Relaxed point defects in TaSb3O8 (Pc)

Each is one defect in a periodic cell, named by the atoms that it adds and removes. Nearby atoms may have rearranged, and its site needn't be the most stable one. Unless it was free, the lattice is the bulk crystal's, which may come from another functional.

One O vacancy (O63Sb24Ta8, charge +1, atomic moments summing to 0.7 μB), loosely relaxed in r2SCAN:
95
Lattice="0 -11.0128 0 9.7919 -5.5064 -0.0052 0.0329 0 11.866" pbc="T T T"
Sb 7.349 -7.598 0.03
Sb 2.482 -2.098 0.038
Sb 7.409 -13.141 0.066
O 8.366 -14.726 0.696
O 3.862 -11.915 0.733
O 8.305 -9.212 0.653
O 3.858 -6.437 0.709
O 8.786 -6.445 0.673
O 3.43 -3.689 0.703
O 8.822 -11.954 0.791
O 3.388 -9.201 0.805
O 6.584 -13.215 1.939
O 0.867 -10.47 1.866
O 5.671 -10.459 1.923
O 1.63 -7.709 1.93
O 6.55 -7.694 1.926
O 5.688 -4.959 1.91
O 0.784 -4.939 1.901
O 1.658 -2.199 1.926
Sb 2.431 -9.513 2.614
Sb 0.169 -6.607 2.851
Sb 5.133 -12.268 3.004
Sb 7.098 -9.5 3
Sb 5.099 -6.726 2.979
Sb 2.25 -3.976 2.993
Sb 7.131 -4.034 3.012
Sb 0.237 -1.22 3.021
O 5.711 -14.136 4.14
O 5.67 -8.629 4.131
O 1.648 -5.905 4.123
O 6.53 -5.877 4.148
O 0.791 -3.122 4.12
O 1.658 -11.397 4.164
O 6.544 -11.377 4.153
O 8.768 -4.96 5.336
O 8.351 -13.214 5.385
O 3.883 -10.438 5.377
O 8.786 -10.443 5.353
O 3.475 -7.697 5.406
O 8.38 -7.706 5.385
O 3.89 -4.919 5.355
O 3.505 -2.189 5.406
Ta 2.461 -11.674 5.909
Ta 7.372 -11.689 5.924
Ta 2.46 -6.157 5.907
Ta 7.355 -6.181 5.923
Sb 0.064 -8.933 5.974
Sb 4.919 -8.92 5.979
Sb 0.037 -3.411 5.965
Sb 4.941 -3.41 5.978
O 5.895 -12.821 6.634
O 0.998 -7.273 6.64
O 5.888 -7.321 6.609
O 1.469 -4.552 6.629
O 0.994 -1.817 6.618
O 6.366 -10.06 6.653
O 6.365 -4.568 6.651
O 1.477 -10.122 6.764
O 9.004 -14.314 7.824
O 3.294 -11.586 7.849
O 8.153 -11.56 7.831
O 8.981 -8.822 7.834
O 8.158 -6.055 7.823
O 3.269 -6.044 7.831
O 4.101 -8.82 7.858
O 4.121 -3.316 7.859
Sb 7.52 -9.791 8.845
Sb 4.707 -12.553 8.907
Sb 9.585 -12.515 8.907
Sb 2.669 -9.851 8.876
Sb 4.683 -7.014 8.912
Sb 9.573 -7.035 8.9
Sb 2.674 -4.29 8.901
Sb 7.564 -4.289 8.866
O 9.021 -5.121 10.043
O 8.171 -13.386 10.082
O 4.14 -10.642 10.106
O 8.98 -10.636 10.061
O 3.277 -7.894 10.081
O 8.122 -7.887 10.051
O 4.113 -5.127 10.086
O 3.272 -2.395 10.075
O 1.455 -11.61 11.285
O 1.081 -8.838 11.348
O 1.405 -6.085 11.29
O 6.328 -6.083 11.306
O 1.06 -3.319 11.348
O 5.969 -14.325 11.369
O 6.393 -11.597 11.354
O 5.909 -8.811 11.376
Ta 9.82 -15.886 11.808
Ta 4.987 -10.407 11.842
Ta 9.785 -10.312 11.792
Sb 2.493 -7.574 11.853
Ta 4.928 -4.838 11.862

One O vacancy (O63Sb24Ta8, charge -1, atomic moments summing to 0.9 μB), loosely relaxed in r2SCAN:
95
Lattice="0 -11.0128 0 9.7919 -5.5064 -0.0052 0.0329 0 11.866" pbc="T T T"
Sb 7.384 -13.149 0.031
Ta 9.767 -10.324 0.02
Sb 2.478 -7.623 0.006
Sb 2.417 -2.034 0.03
Ta 4.763 -4.793 0.093
O 8.345 -9.119 0.589
O 4.041 -6.561 0.581
O 3.436 -9.221 0.652
O 3.467 -3.647 0.703
O 8.412 -14.749 0.79
O 3.847 -11.972 0.753
O 8.824 -11.893 0.782
O 9 -6.467 0.83
O 6.44 -13.316 1.936
O 0.922 -10.452 1.881
O 5.735 -10.543 1.87
O 1.709 -7.677 1.915
O 5.743 -5.076 1.851
O 0.813 -4.929 1.935
O 1.62 -2.207 1.912
O 6.553 -7.814 2.006
Sb 0.225 -6.721 2.919
Sb 0.176 -1.14 2.851
Sb 5.08 -12.269 3.006
Sb 7.144 -9.569 2.969
Sb 2.282 -9.51 3.018
Sb 5.129 -6.855 3.029
Sb 7.091 -4.034 2.991
Sb 2.197 -3.997 3.085
O 1.701 -11.379 4.115
O 6.552 -11.441 4.144
O 0.802 -8.665 4.11
O 1.673 -5.887 4.144
O 5.638 -3.185 4.132
O 5.703 -8.697 4.154
O 6.518 -5.936 4.164
O 0.768 -3.149 4.154
O 8.776 -10.469 5.336
O 8.381 -13.236 5.378
O 3.881 -10.462 5.381
O 3.509 -7.71 5.4
O 8.343 -7.744 5.425
O 8.761 -4.963 5.352
O 3.859 -4.939 5.367
O 3.474 -2.217 5.413
Ta 2.437 -11.694 5.9
Ta 7.365 -11.698 5.941
Sb 0.03 -8.943 5.937
Ta 2.462 -6.185 5.937
Ta 7.362 -6.194 5.948
Sb 4.931 -8.956 5.983
Sb 0.021 -3.445 5.965
Sb 4.918 -3.435 5.984
O 5.905 -12.86 6.596
O 1.446 -10.097 6.614
O 6.348 -10.117 6.631
O 1.005 -7.349 6.592
O 1.447 -4.607 6.642
O 6.328 -4.611 6.624
O 0.974 -1.829 6.591
O 5.874 -7.355 6.665
O 9.047 -14.365 7.825
O 3.214 -11.586 7.836
O 8.197 -11.598 7.809
O 9.044 -8.863 7.834
O 3.306 -6.085 7.834
O 8.162 -6.08 7.819
O 4.089 -8.862 7.851
O 4.119 -3.325 7.864
Sb 7.569 -15.253 8.921
Sb 4.682 -12.474 8.93
Sb 9.622 -12.542 8.867
Sb 2.618 -9.831 8.918
Sb 4.696 -7.107 8.879
Sb 9.594 -7.056 8.853
Sb 7.602 -9.78 8.981
Sb 2.737 -4.31 8.964
O 8.198 -13.457 9.989
O 8.21 -7.975 9.974
O 3.222 -7.926 10.017
O 4.056 -10.677 10.064
O 9.027 -10.69 10.095
O 4.174 -5.181 10.114
O 8.9 -5.18 10.145
O 3.331 -2.425 10.112
O 6.201 -11.719 11.16
O 1.478 -11.547 11.184
O 5.989 -8.961 11.258
O 1.05 -8.809 11.318
O 1.509 -6.05 11.347
O 6.138 -3.67 11.263
O 1.118 -3.332 11.313
Ta 9.82 -15.857 11.851
Ta 4.937 -10.385 11.853
Sb 7.33 -7.476 11.858

One interstitial Ta atom (O64Sb24Ta9, charge +1), loosely relaxed in r2SCAN:
97
Lattice="0 -11.0128 0 9.7919 -5.5064 -0.0052 0.0329 0 11.866" pbc="T T T"
Ta 9.77 -15.884 0.015
Sb 2.477 -7.621 0.032
Sb 2.485 -2.093 0.021
Sb 7.393 -13.108 0.111
O 3.417 -9.264 0.62
O 8.318 -9.218 0.621
O 3.959 -6.496 0.646
O 3.914 -11.952 0.679
O 8.801 -6.484 0.663
O 3.409 -3.715 0.682
O 8.288 -14.751 0.751
O 8.849 -11.965 0.767
O 6.567 -7.642 1.82
O 0.751 -10.48 1.923
O 5.738 -10.455 1.865
O 1.798 -7.738 1.926
O 0.855 -4.964 1.897
O 5.685 -4.933 1.877
O 1.607 -2.189 1.873
O 6.6 -13.152 1.984
Sb 2.389 -9.687 2.766
Sb 7.15 -9.392 2.827
Sb 0.382 -6.714 2.95
Sb 5.049 -6.739 2.908
Sb 2.252 -3.897 2.923
Sb 5.129 -12.183 3.007
Sb 7.107 -4.002 2.95
Sb 0.146 -1.244 2.999
O 5.662 -8.533 3.905
O 5.673 -14.062 4.091
O 1.637 -11.569 4.125
O 6.441 -5.909 4.141
O 1.785 -5.795 4.119
O 0.72 -3.136 4.077
O 1.253 -8.733 4.163
O 6.38 -11.197 4.306
O 8.075 -13.22 5.106
O 8.783 -5.288 5.082
O 8.953 -10.583 5.279
O 3.273 -10.191 5.293
O 8.17 -7.905 5.393
O 3.45 -7.574 5.354
O 4.141 -4.854 5.424
O 3.587 -2.168 5.457
Ta 2.389 -11.825 5.947
Ta 7.42 -11.577 5.927
Sb 5.108 -8.974 5.865
Sb 9.76 -8.946 5.903
Ta 7.263 -6.305 5.877
Ta 2.602 -5.852 5.911
Sb 9.017 -14.631 6.024
Ta 1.954 -8.77 5.981
Sb 5.122 -3.299 5.986
O 6.755 -4.337 6.446
O 1.562 -4.37 6.526
O 0.833 -1.798 6.528
O 5.942 -12.703 6.713
O 5.754 -7.152 6.663
O 1.258 -7.128 6.683
O 6.751 -10.034 6.863
O 1.403 -10.341 6.996
O 3.45 -8.747 7.729
O 3.37 -11.651 7.812
O 8.341 -11.678 7.827
O 9.066 -8.89 7.83
O 8.129 -6.077 7.785
O 3.317 -5.929 7.824
O 4.305 -3.335 7.876
O 8.759 -14.365 8
Sb 4.835 -12.524 8.895
Sb 7.625 -9.93 8.851
Sb 4.497 -7.156 8.863
Sb 9.558 -7.043 8.85
Sb 2.775 -4.195 8.967
Sb 9.603 -12.639 9.058
Sb 2.573 -10.025 9.058
Sb 7.452 -4.399 9.094
O 4.263 -10.621 10.003
O 8.157 -7.915 10
O 9.124 -10.759 10.069
O 3.106 -7.956 10.062
O 4.131 -5.155 10.083
O 8.997 -5.169 10.096
O 3.335 -2.368 10.06
O 8.117 -13.453 10.157
O 6.398 -6.033 11.229
O 1.479 -11.571 11.312
O 6.419 -11.584 11.331
O 5.935 -8.798 11.318
O 1.496 -6.078 11.335
O 1.081 -3.324 11.298
O 5.948 -14.306 11.402
O 0.991 -8.809 11.422
Ta 4.99 -10.369 11.822
Sb 7.405 -7.591 11.811
Ta 0.063 -4.851 11.844
Ta 4.942 -4.853 11.859

One interstitial Ta atom (O64Sb24Ta9, charge +3), loosely relaxed in r2SCAN:
97
Lattice="0 -11.0128 0 9.7919 -5.5064 -0.0052 0.0329 0 11.866" pbc="T T T"
Sb 7.374 -7.591 0.039
Ta 0.003 -4.824 0.002
Ta 4.904 -4.84 0.012
Sb 2.483 -2.084 0.017
Sb 7.413 -13.122 0.124
O 3.394 -9.223 0.577
O 3.897 -6.467 0.635
O 8.337 -14.751 0.743
O 3.883 -11.915 0.688
O 8.334 -9.209 0.659
O 8.81 -6.463 0.694
O 3.421 -3.688 0.71
O 8.865 -11.969 0.768
O 0.881 -10.498 1.846
O 1.764 -7.709 1.83
O 5.67 -10.447 1.902
O 6.54 -7.702 1.924
O 0.883 -4.98 1.878
O 5.636 -4.973 1.916
O 1.656 -2.178 1.906
O 6.595 -13.19 1.975
Sb 2.505 -9.568 2.517
Sb 5.035 -6.751 2.909
Sb 0.351 -6.718 2.924
Sb 2.276 -3.909 2.907
Sb 5.091 -12.247 2.975
Sb 7.088 -9.498 2.979
Sb 7.092 -4.031 2.957
Sb 0.245 -1.189 3.045
O 1.209 -8.725 4.001
O 5.673 -14.108 4.098
O 5.642 -8.629 4.137
O 0.767 -3.138 4.112
O 1.724 -11.489 4.227
O 6.383 -11.275 4.221
O 1.763 -5.866 4.164
O 6.396 -5.936 4.172
O 8.756 -5.283 5.043
O 8.044 -13.176 5.126
O 8.827 -10.53 5.332
O 3.542 -10.134 5.418
O 8.233 -7.865 5.356
O 3.484 -7.627 5.357
O 4.099 -4.89 5.417
O 3.6 -2.208 5.432
Ta 1.891 -8.835 5.747
Ta 7.323 -11.59 5.935
Sb 9.759 -8.95 5.912
Ta 7.297 -6.31 5.857
Sb 8.975 -14.618 6.022
Ta 2.437 -11.875 5.988
Sb 4.965 -8.875 5.972
Ta 2.572 -5.861 5.951
Sb 5.106 -3.349 5.983
O 6.746 -4.364 6.452
O 1.475 -4.471 6.603
O 0.936 -1.861 6.577
O 5.917 -12.757 6.727
O 6.313 -10.033 6.658
O 1.332 -7.282 6.678
O 5.807 -7.27 6.671
O 1.477 -10.309 6.911
O 3.915 -8.791 7.738
O 3.405 -11.664 7.821
O 8.15 -11.549 7.815
O 8.985 -8.831 7.808
O 3.343 -5.965 7.828
O 8.142 -6.044 7.768
O 4.279 -3.363 7.87
O 8.723 -14.286 7.979
Sb 4.849 -12.582 8.911
Sb 7.571 -9.757 8.943
Sb 4.642 -7.037 8.928
Sb 9.556 -7.002 8.887
Sb 9.501 -12.514 9.017
Sb 2.714 -9.965 8.998
Sb 2.755 -4.21 8.991
Sb 7.449 -4.362 9.085
O 4.287 -10.658 10.028
O 3.197 -7.926 9.993
O 8.15 -7.904 10.041
O 8.989 -10.671 10.087
O 8.987 -5.175 10.073
O 4.14 -5.148 10.096
O 3.338 -2.401 10.066
O 8.12 -13.429 10.155
O 1.472 -11.591 11.235
O 1.432 -6.069 11.195
O 1.012 -8.821 11.319
O 5.96 -8.801 11.338
O 6.383 -6.051 11.308
O 1.085 -3.329 11.324
O 5.969 -14.318 11.414
O 6.43 -11.586 11.369
Ta 5.019 -10.384 11.833
Sb 2.481 -7.574 11.792
Ta 0.037 -10.377 11.856

One interstitial Ta atom (O64Sb24Ta9, charge +5), loosely relaxed in r2SCAN:
97
Lattice="0 -11.0128 0 9.7919 -5.5064 -0.0052 0.0329 0 11.866" pbc="T T T"
Sb 7.465 -7.582 0.027
Sb 7.432 -13.161 0.074
Ta 4.965 -4.842 0.107
O 3.903 -12.048 0.598
O 8.892 -12.019 0.639
O 8.372 -9.217 0.572
O 8.341 -14.779 0.689
O 3.467 -9.215 0.659
O 8.918 -6.487 0.7
O 3.352 -3.789 0.65
O 4.038 -6.762 0.819
Ta 4.981 -8.395 1.818
O 0.859 -10.456 1.869
O 5.448 -10.286 1.879
O 1.661 -7.72 1.886
O 6.635 -7.53 1.868
O 0.813 -4.954 1.869
O 1.616 -2.195 1.851
O 6.636 -13.127 1.95
O 5.53 -4.792 2.012
Sb 0.261 -6.733 2.944
Sb 2.192 -3.921 2.898
Sb 0.174 -1.164 2.884
Sb 7.114 -4.001 2.957
Sb 5.205 -12.178 3.052
Sb 2.181 -9.55 3.087
Sb 7.578 -9.365 3.685
Sb 4.6 -6.198 3.772
O 5.634 -8.646 3.991
O 1.69 -11.363 4.076
O 6.659 -11.285 4.144
O 0.731 -3.121 4.073
O 5.749 -14.045 4.173
O 0.767 -8.665 4.156
O 1.704 -5.922 4.161
O 6.439 -5.791 4.272
O 8.71 -10.343 5.233
O 8.218 -7.825 5.185
O 3.643 -7.489 5.239
O 3.943 -4.949 5.209
O 3.81 -10.365 5.268
O 8.778 -5.015 5.328
O 8.388 -13.21 5.423
O 3.473 -2.207 5.4
Ta 2.453 -11.676 5.904
Sb 4.888 -8.915 5.948
Sb 0.021 -3.336 5.933
Sb 9.776 -14.503 5.976
Ta 7.345 -11.742 6.003
Ta 2.292 -6.158 6.045
Ta 7.342 -6.144 6.018
Sb 4.935 -3.39 5.963
O 0.907 -1.724 6.513
O 5.863 -12.795 6.631
O 1.453 -10.087 6.641
O 6.339 -10.066 6.554
O 1.027 -7.401 6.589
O 5.917 -7.358 6.562
O 6.339 -4.567 6.647
O 1.422 -4.538 6.559
O 8.985 -14.341 7.844
O 3.273 -11.582 7.765
O 8.217 -11.539 7.771
O 4.021 -8.775 7.753
O 8.98 -8.789 7.778
O 8.158 -6.069 7.832
O 3.283 -6.039 7.787
O 4.116 -3.347 7.818
Sb 4.703 -12.584 8.798
Sb 2.634 -9.788 8.828
Sb 7.595 -9.779 8.875
Sb 4.663 -6.991 8.941
Sb 9.588 -7.003 8.937
Sb 9.589 -12.523 8.988
Sb 7.572 -4.278 8.957
Sb 2.695 -4.279 9.06
O 9.029 -10.679 10.024
O 4.159 -10.602 9.974
O 3.248 -7.921 10.033
O 8.099 -7.896 10.019
O 3.288 -2.435 10.017
O 8.135 -13.424 10.063
O 4.133 -5.195 10.149
O 9.026 -5.172 10.07
O 1.507 -11.594 11.249
O 1.546 -6.032 11.243
O 1.049 -3.347 11.184
O 6.442 -11.596 11.316
O 1.051 -8.823 11.271
O 5.945 -14.33 11.419
O 6.402 -6.057 11.365
Ta 4.911 -10.604 11.707
O 5.811 -8.736 11.736
Ta 0.088 -10.368 11.832
Ta 9.814 -10.361 11.847
Sb 2.447 -7.603 11.844
Sb 2.456 -2.171 11.835

One interstitial Ta atom (O64Sb24Ta9, charge -1), loosely relaxed in r2SCAN:
97
Lattice="0 -11.0128 0 9.7919 -5.5064 -0.0052 0.0329 0 11.866" pbc="T T T"
Ta 9.754 -10.36 -0.004
Sb 7.346 -7.575 0.015
Ta 4.867 -4.856 0.005
Ta 9.727 -15.848 0.057
Sb 7.326 -13.1 0.09
Sb 2.428 -7.598 0.064
O 3.89 -11.96 0.639
O 3.367 -9.274 0.586
O 3.343 -3.718 0.616
O 8.241 -14.721 0.728
O 8.75 -11.934 0.728
O 8.263 -9.208 0.695
O 3.918 -6.479 0.669
O 8.773 -6.454 0.705
O 1.636 -2.145 1.84
O 0.744 -10.417 1.931
O 5.658 -10.434 1.877
O 6.536 -7.647 1.905
O 0.758 -4.962 1.93
O 5.626 -4.926 1.915
O 6.536 -13.133 1.966
O 1.849 -7.721 1.954
Sb 2.387 -9.61 2.748
Sb 5.015 -12.213 2.949
Sb 7.101 -9.423 2.865
Sb 2.24 -3.901 2.853
Sb 5.049 -6.714 3.002
Sb 7.063 -3.986 3.001
Sb 0.286 -6.697 3.093
Sb 0.172 -1.276 3.05
O 5.678 -8.556 4.043
O 0.814 -3.068 3.989
O 5.598 -14.05 4.064
O 1.619 -11.512 4.158
O 1.34 -8.662 4.213
O 1.773 -5.774 4.16
O 6.44 -5.844 4.179
O 6.239 -11.253 4.275
O 8.935 -11.202 4.672
O 7.859 -13.524 5.152
O 8.224 -7.721 5.239
O 8.779 -5.182 5.193
O 3.31 -10.17 5.318
O 4.183 -4.835 5.319
O 3.6 -7.569 5.442
O 3.574 -2.151 5.465
Ta 7.457 -11.668 5.729
Sb 9.746 -9.036 5.919
Ta 7.29 -6.279 5.934
Ta 2.664 -5.798 5.908
Sb 9.19 -14.556 6.038
Ta 2.358 -11.826 5.963
Sb 5.22 -9.056 5.969
Ta 2.098 -8.725 6.031
Sb 5.113 -3.279 5.998
O 7.194 -9.924 6.503
O 0.861 -1.808 6.54
O 6.547 -4.441 6.626
O 5.924 -12.655 6.696
O 5.873 -7.283 6.734
O 1.358 -7.064 6.707
O 1.885 -4.296 6.716
O 1.408 -10.297 7.005
O 8.386 -11.653 7.736
O 3.338 -11.624 7.834
O 3.412 -8.733 7.792
O 8.141 -6.084 7.84
O 3.474 -5.937 7.818
O 4.269 -3.302 7.889
O 8.729 -14.374 7.971
O 9.126 -8.808 8.048
Sb 7.65 -9.914 8.733
Sb 4.784 -12.525 8.907
Sb 2.753 -4.274 8.876
Sb 4.532 -7.161 8.952
Sb 9.56 -7.037 8.974
Sb 7.41 -4.439 9.034
Sb 9.543 -12.624 9.072
Sb 2.522 -10.022 9.075
O 4.234 -10.579 9.999
O 3.261 -2.338 10.031
O 8.033 -13.415 10.119
O 9.021 -10.758 10.073
O 3.063 -7.896 10.091
O 8.109 -7.868 10.091
O 4.168 -5.192 10.078
O 8.954 -5.116 10.131
O 6.366 -11.564 11.315
O 1.436 -11.536 11.308
O 6.374 -6.024 11.309
O 0.979 -3.295 11.317
O 5.882 -14.291 11.404
O 0.938 -8.767 11.428
O 5.9 -8.769 11.367
O 1.441 -6.047 11.365
Ta 4.949 -10.35 11.817
Sb 2.463 -2.078 11.844

One interstitial Ta atom (O64Sb24Ta9, charge -3), loosely relaxed in r2SCAN:
97
Lattice="0 -11.0128 0 9.7919 -5.5064 -0.0052 0.0329 0 11.866" pbc="T T T"
Ta 9.693 -15.871 0.036
Ta 0.043 -4.826 0.041
Sb 2.477 -2.027 0.023
O 3.322 -9.24 0.591
O 8.27 -9.223 0.642
O 8.899 -6.587 0.627
O 3.934 -6.487 0.601
O 3.931 -11.917 0.687
O 3.423 -3.65 0.677
O 8.202 -14.977 0.833
O 9.128 -11.727 1.152
O 5.803 -10.516 1.796
O 0.758 -10.467 1.944
O 1.805 -7.684 1.891
O 6.594 -7.531 1.866
O 5.62 -4.877 1.885
O 1.094 -4.832 1.912
O 1.748 -2.083 1.912
O 6.492 -13.189 2.056
Sb 2.472 -9.668 2.595
Sb 7.078 -9.335 2.826
Sb 4.959 -6.695 2.887
Sb 0.407 -6.555 2.9
Sb 2.471 -3.836 2.944
Sb 7.042 -14.961 2.953
Sb 0.239 -1.297 3.029
Sb 5.109 -12.174 3.064
O 5.345 -8.66 3.644
O 0.937 -3.105 4.037
O 1.502 -8.715 4.083
O 1.942 -5.697 4.1
O 5.62 -14.025 4.163
O 6.232 -5.8 4.207
O 1.561 -11.525 4.268
O 6.392 -11.189 4.332
O 7.968 -13.416 5.229
O 9.017 -10.842 5.163
O 7.259 -7.993 5.201
O 8.71 -5.464 5.226
O 3.436 -10.212 5.348
O 3.576 -7.496 5.387
O 4.064 -4.78 5.5
O 3.565 -2.145 5.479
Sb 5.394 -8.907 5.779
Sb 9.242 -14.726 5.878
Ta 7.499 -11.652 5.907
Sb 9.696 -8.939 5.856
Ta 2.18 -8.777 5.854
Ta 7.073 -6.269 5.94
Ta 2.553 -5.816 5.936
Ta 2.385 -11.813 6.023
Sb 5.077 -3.256 6.051
O 1.301 -7.213 6.631
O 1.475 -4.407 6.574
O 6.544 -4.419 6.567
O 5.913 -12.675 6.761
O 0.995 -1.8 6.793
O 6.87 -10.081 6.864
O 5.623 -7.085 6.948
O 1.457 -10.23 6.976
O 8.832 -14.523 7.8
O 8.4 -11.715 7.812
O 3.362 -11.584 7.849
O 3.522 -8.741 7.755
O 8.135 -6.239 7.766
O 3.282 -5.917 7.879
O 4.238 -3.277 7.921
O 9.135 -8.994 8.081
Sb 4.507 -7.196 8.819
Sb 4.802 -12.452 8.932
Sb 7.636 -9.992 8.916
Sb 9.568 -7.148 8.873
Sb 9.581 -12.767 8.999
Sb 2.504 -9.952 9.048
Sb 7.456 -4.45 8.988
Sb 2.741 -4.182 8.984
O 7.983 -13.588 9.848
O 4.166 -10.545 10.004
O 2.993 -7.946 10.03
O 8.075 -7.917 10.046
O 4.093 -5.08 10.111
O 8.972 -5.131 10.104
O 3.292 -2.307 10.07
O 9.04 -10.924 10.206
O 6.28 -11.493 11.067
O 5.884 -14.282 11.299
O 1.509 -11.487 11.334
O 1.517 -5.992 11.28
O 6.414 -5.982 11.296
O 1.058 -3.253 11.348
O 5.868 -8.719 11.416
O 0.844 -8.715 11.461
Ta 4.996 -10.366 11.796
Sb 7.395 -7.563 11.842
Ta 4.936 -4.81 11.839
Sb 7.421 -13.088 11.855
Sb 2.448 -7.579 11.857

One interstitial Ta atom (O64Sb24Ta9, charge +2, atomic moments summing to 0.9 μB), loosely relaxed in r2SCAN:
97
Lattice="0 -11.0128 0 9.7919 -5.5064 -0.0052 0.0329 0 11.866" pbc="T T T"
Ta 4.908 -4.842 0.007
Sb 2.487 -2.085 0.023
Sb 7.41 -13.117 0.125
O 3.395 -9.236 0.606
O 8.324 -9.212 0.621
O 3.927 -6.478 0.631
O 8.325 -14.75 0.748
O 3.895 -11.924 0.695
O 8.812 -6.471 0.661
O 3.421 -3.694 0.703
O 8.863 -11.964 0.764
O 0.846 -10.495 1.866
O 5.697 -10.448 1.885
O 1.781 -7.71 1.862
O 6.56 -7.67 1.871
O 0.874 -4.971 1.885
O 5.663 -4.957 1.896
O 1.645 -2.183 1.9
O 6.597 -13.169 1.983
Sb 2.477 -9.596 2.569
Sb 7.111 -9.452 2.923
Sb 5.045 -6.758 2.912
Sb 0.359 -6.711 2.94
Sb 2.265 -3.91 2.923
Sb 5.104 -12.213 2.99
Sb 7.093 -4.022 2.962
Sb 0.211 -1.212 3.036
O 1.203 -8.732 4.033
O 5.652 -8.569 4.014
O 5.659 -14.093 4.091
O 0.748 -3.138 4.104
O 1.681 -11.533 4.196
O 6.406 -5.918 4.16
O 1.762 -5.836 4.155
O 6.369 -11.22 4.259
O 8.772 -5.318 5.041
O 8.049 -13.181 5.106
O 8.867 -10.547 5.304
O 3.422 -10.167 5.383
O 8.194 -7.903 5.372
O 3.441 -7.615 5.354
O 4.113 -4.882 5.442
O 3.586 -2.197 5.451
Ta 1.884 -8.822 5.793
Ta 7.359 -11.582 5.933
Sb 9.76 -8.954 5.911
Ta 7.286 -6.321 5.862
Sb 8.956 -14.641 6.017
Ta 2.412 -11.851 5.978
Sb 5.022 -8.929 5.953
Ta 2.585 -5.876 5.952
Sb 5.109 -3.327 5.984
O 6.78 -4.336 6.42
O 1.492 -4.455 6.585
O 0.887 -1.841 6.571
O 5.926 -12.739 6.719
O 1.296 -7.251 6.703
O 5.776 -7.208 6.678
O 6.465 -10.046 6.793
O 1.438 -10.311 6.949
O 3.385 -11.663 7.825
O 8.242 -11.597 7.815
O 8.998 -8.854 7.812
O 3.819 -8.79 7.755
O 3.33 -5.964 7.841
O 8.141 -6.049 7.764
O 4.297 -3.359 7.876
O 8.738 -14.307 7.994
Sb 4.841 -12.559 8.911
Sb 7.589 -9.836 8.913
Sb 4.614 -7.088 8.905
Sb 9.55 -7.02 8.861
Sb 9.554 -12.572 9.025
Sb 2.671 -9.973 9.013
Sb 2.767 -4.21 8.984
Sb 7.453 -4.354 9.109
O 4.271 -10.657 10.03
O 3.176 -7.937 10.019
O 8.137 -7.908 10.012
O 9.048 -10.702 10.075
O 8.995 -5.165 10.076
O 4.141 -5.141 10.094
O 3.342 -2.389 10.069
O 8.118 -13.436 10.158
O 1.467 -6.062 11.244
O 1.486 -11.576 11.262
O 5.935 -8.791 11.328
O 6.395 -6.033 11.269
O 1.086 -3.32 11.319
O 5.966 -14.308 11.408
O 6.429 -11.582 11.357
O 1.005 -8.808 11.354
Ta 5.012 -10.379 11.829
Sb 2.494 -7.585 11.823
Ta 0.034 -10.379 11.863
Sb 7.403 -7.587 11.858
Ta 0.046 -4.829 11.857

One interstitial Ta atom (O64Sb24Ta9, charge +4, atomic moments summing to 0.7 μB), loosely relaxed in r2SCAN:
97
Lattice="0 -11.0128 0 9.7919 -5.5064 -0.0052 0.0329 0 11.866" pbc="T T T"
Sb 2.459 -7.603 0.004
Sb 7.466 -7.586 0.011
Sb 7.443 -13.166 0.067
Ta 4.98 -4.843 0.076
O 8.396 -9.217 0.547
O 3.913 -12.021 0.616
O 8.9 -12.018 0.637
O 8.358 -14.778 0.683
O 3.504 -9.203 0.711
O 8.923 -6.49 0.681
O 3.392 -3.769 0.674
O 4.061 -6.715 0.815
O 6.632 -13.138 1.943
O 0.852 -10.452 1.867
O 5.508 -10.322 1.89
Ta 5.026 -8.402 1.878
O 1.684 -7.704 1.912
O 6.686 -7.555 1.874
O 0.835 -4.957 1.873
O 1.613 -2.186 1.854
O 5.61 -4.815 1.957
Sb 2.195 -3.915 2.937
Sb 0.166 -1.155 2.872
Sb 5.199 -12.171 3.027
Sb 0.253 -6.727 2.952
Sb 7.117 -3.997 2.988
Sb 2.179 -9.547 3.086
Sb 4.486 -6.084 3.579
Sb 7.602 -9.412 3.686
O 5.679 -8.742 4.002
O 1.662 -11.369 4.089
O 6.675 -11.337 4.137
O 0.757 -8.664 4.148
O 0.702 -3.119 4.077
O 5.706 -14.082 4.166
O 1.665 -5.896 4.174
O 6.36 -5.8 4.253
O 8.207 -7.822 5.184
O 3.62 -7.496 5.196
O 3.783 -10.355 5.283
O 8.698 -10.354 5.255
O 8.751 -4.998 5.314
O 3.893 -4.94 5.344
O 8.376 -13.208 5.424
O 3.46 -2.19 5.414
Ta 2.44 -11.668 5.904
Sb 4.874 -8.888 5.919
Sb 9.8 -8.855 5.929
Sb 9.769 -14.492 5.972
Ta 7.324 -11.741 6.009
Ta 2.321 -6.15 6.042
Ta 7.289 -6.134 5.954
Sb 4.904 -3.404 5.974
O 6.305 -10.077 6.544
O 0.893 -1.737 6.531
O 5.848 -12.806 6.626
O 1.037 -7.412 6.585
O 5.905 -7.357 6.584
O 1.385 -4.56 6.583
O 1.418 -10.102 6.651
O 6.342 -4.55 6.654
O 4.012 -8.768 7.748
O 8.97 -14.335 7.838
O 3.26 -11.576 7.781
O 8.211 -11.542 7.779
O 8.96 -8.784 7.772
O 3.247 -6.054 7.829
O 8.144 -6.061 7.806
O 4.11 -3.333 7.844
Sb 4.694 -12.572 8.815
Sb 2.64 -9.783 8.837
Sb 7.603 -9.785 8.888
Sb 4.663 -7.003 8.928
Sb 9.579 -6.995 8.892
Sb 7.559 -4.298 8.926
Sb 9.592 -12.536 8.97
Sb 2.688 -4.273 9.064
O 9.056 -10.673 10.018
O 4.161 -10.596 9.987
O 8.106 -7.898 10.005
O 3.299 -2.425 10.04
O 8.146 -13.42 10.061
O 3.274 -7.932 10.055
O 4.133 -5.187 10.144
O 9.035 -5.159 10.051
O 1.566 -6.047 11.25
O 1.09 -3.361 11.202
O 1.516 -11.596 11.254
O 6.452 -11.596 11.317
O 1.087 -8.827 11.303
O 6.417 -6.059 11.332
O 5.962 -14.325 11.392
Ta 4.939 -10.576 11.715
O 5.83 -8.74 11.714
Ta 0.093 -10.368 11.814
Ta 0.046 -4.861 11.848
Sb 2.479 -2.159 11.855
